Relaxed structures: I41/amd Sn(100) on Ccce AuSn4(001)

2 cells of Sn(100) on 1 of AuSn4(001), with [001] along [100]; the film is strained by +2.5% and +1.1% in the plane and −2.4% along its normal. The learned potential PET-MAD placed the film on the substrate, for up to three pairs of terminations. DFT then relaxed up to 6 Å on each side of the interface, with the rest of the substrate held and the rest of the film rigid, and the same atoms of each slab alone.

The interface (4 Au and 32 Sn atoms), relaxed in r2SCAN+rVV10:
36
Lattice="6.5326 0 0 3.2663 5.9015 0 0 0 35.84" pbc="T T F"
Sn 5.284 1.385 6.713
Sn 4.532 4.513 6.722
Au 3.271 0.008 7.935
Sn 1.023 1.556 8.63
Sn 8.782 4.354 8.628
Sn 4.442 1.577 9.897
Sn 5.359 4.329 9.889
Au 0 0.001 10.913
Sn 2.198 1.545 11.981
Sn 7.601 4.356 11.981
Sn 5.464 1.545 13.077
Sn 4.335 4.356 13.077
Au 6.534 5.898 14.22
Sn 1.113 1.585 15.106
Sn 8.689 4.312 15.11
Sn 4.297 1.533 16.462
Sn 5.514 4.369 16.469
Au 0.005 0.001 17.135
Sn 1.947 1.525 18.344
Sn 7.87 4.367 18.342
Sn 6.413 1.463 20.766
Sn 3.413 4.426 20.765
Sn 3.422 1.459 20.922
Sn 6.406 4.431 20.924
Sn 1.662 1.472 23.485
Sn 8.165 4.419 23.488
Sn 5.015 1.469 23.697
Sn 4.812 4.422 23.694
Sn 3.144 1.47 26.394
Sn 6.41 1.47 26.394
Sn 3.424 4.421 26.39
Sn 6.69 4.421 26.39
Sn 1.602 1.478 29.059
Sn 4.868 1.478 29.059
Sn 4.946 4.432 29.058
Sn 8.213 4.432 29.058

The slab of Ccce AuSn4(001) alone (4 Au and 16 Sn atoms), relaxed in r2SCAN+rVV10:
20
Lattice="6.5326 0 0 3.2663 5.9015 0 0 0 25.6" pbc="T T F"
Sn 5.284 1.385 6.936
Sn 4.532 4.513 6.945
Au 3.271 0.008 8.158
Sn 1.023 1.556 8.853
Sn 8.782 4.354 8.851
Sn 4.442 1.577 10.12
Sn 5.359 4.329 10.112
Au 0 0.001 11.136
Sn 2.198 1.545 12.204
Sn 7.601 4.356 12.204
Sn 5.464 1.545 13.3
Sn 4.335 4.356 13.3
Au 6.533 5.9 14.364
Sn 1.181 1.576 15.393
Sn 8.613 4.309 15.386
Sn 4.263 1.521 16.67
Sn 5.529 4.356 16.66
Au 3.264 5.888 17.339
Sn 1.982 1.385 18.573
Sn 7.815 4.475 18.562

The strained slab of I41/amd Sn(100) alone (16 Sn atoms), relaxed in r2SCAN+rVV10:
16
Lattice="6.5326 0 0 3.2663 5.9015 0 0 0 21.6" pbc="T T F"
Sn 3.282 1.482 6.794
Sn 6.542 1.481 6.797
Sn 3.307 4.432 6.793
Sn 6.564 4.431 6.791
Sn 8.167 4.432 9.447
Sn 1.678 1.482 9.451
Sn 4.941 1.481 9.455
Sn 4.904 4.433 9.453
Sn 3.151 1.477 12.241
Sn 6.418 1.477 12.241
Sn 3.431 4.427 12.237
Sn 6.698 4.427 12.237
Sn 1.61 1.485 14.906
Sn 4.876 1.485 14.906
Sn 4.954 4.438 14.905
Sn 8.22 4.438 14.905
